Relaxed structures: P42/mnm IrO2(101) on Pnma NiGe(011)

3 cells of IrO2(101) on 2 of NiGe(011), with [10-1] along [100]; the film is strained by +0.2% and −2.9% in the plane and +1.1% along its normal. The learned potential PET-MAD placed the film on the substrate, for up to three pairs of terminations. DFT then relaxed up to 6 Å on each side of the interface, with the rest of the substrate held and the rest of the film rigid, and the same atoms of each slab alone.

The strained slab of P42/mnm IrO2(101) alone (30 Ir and 60 O atoms), relaxed in r2SCAN+rVV10:
90
Lattice="5.3152 0 0 0 13.4327 0 0 0 25.6" pbc="T T F"
O 2.848 0.401 6.821
O 0.191 0.952 6.822
O 2.848 4.879 6.821
O 0.191 5.429 6.822
O 2.848 9.356 6.821
O 0.191 9.907 6.822
Ir 1.71 1.701 7.603
Ir 4.367 4.129 7.603
Ir 1.71 6.178 7.603
Ir 4.367 8.607 7.603
Ir 1.71 10.656 7.603
Ir 4.367 13.084 7.603
O 3.331 2.646 8.376
O 0.672 3.183 8.375
O 3.331 7.124 8.376
O 0.672 7.661 8.375
O 3.331 11.601 8.376
O 0.673 12.139 8.375
O 4.622 0.37 9.413
O 1.964 0.981 9.413
O 4.622 4.848 9.413
O 1.964 5.459 9.413
O 4.622 9.325 9.413
O 1.964 9.937 9.413
Ir 3.568 1.814 10.179
Ir 0.911 4.014 10.179
Ir 3.568 6.292 10.179
Ir 0.911 8.492 10.179
Ir 3.568 10.769 10.179
Ir 0.911 12.97 10.179
O 5.164 2.627 11.008
O 2.506 3.202 11.008
O 5.164 7.105 11.008
O 2.506 7.679 11.008
O 5.164 11.582 11.008
O 2.506 12.157 11.008
O 1.109 0.392 11.985
O 3.767 0.958 11.985
O 1.109 4.87 11.985
O 3.767 5.436 11.985
O 1.109 9.347 11.985
O 3.767 9.913 11.985
Ir 0.042 1.795 12.799
Ir 2.7 4.033 12.799
Ir 0.042 6.273 12.799
Ir 2.7 8.51 12.799
Ir 0.042 10.75 12.799
Ir 2.7 12.988 12.799
O 1.616 2.649 13.618
O 4.281 3.175 13.619
O 1.616 7.127 13.618
O 4.281 7.652 13.619
O 1.616 11.604 13.618
O 4.281 12.13 13.619
O 2.895 0.388 14.597
O 0.239 0.96 14.598
O 2.895 4.865 14.597
O 0.239 5.438 14.598
O 2.895 9.343 14.597
O 0.239 9.915 14.598
Ir 1.84 1.776 15.42
Ir 4.497 4.049 15.42
Ir 1.84 6.254 15.42
Ir 4.497 8.527 15.42
Ir 1.84 10.731 15.42
Ir 4.497 13.004 15.42
O 3.465 2.594 16.178
O 0.807 3.229 16.18
O 3.465 7.071 16.178
O 0.807 7.706 16.18
O 3.465 11.549 16.178
O 0.807 12.184 16.18
O 4.734 0.4 17.222
O 2.077 0.947 17.223
O 4.734 4.878 17.222
O 2.077 5.424 17.223
O 4.734 9.355 17.222
O 2.077 9.902 17.223
Ir 3.704 1.903 18.004
Ir 1.048 3.921 18.003
Ir 3.704 6.381 18.004
Ir 1.048 8.399 18.003
Ir 3.704 10.858 18.004
Ir 1.048 12.877 18.003
O 5.244 2.624 18.818
O 2.587 3.209 18.819
O 5.244 7.102 18.818
O 2.587 7.686 18.819
O 5.244 11.579 18.818
O 2.587 12.164 18.819
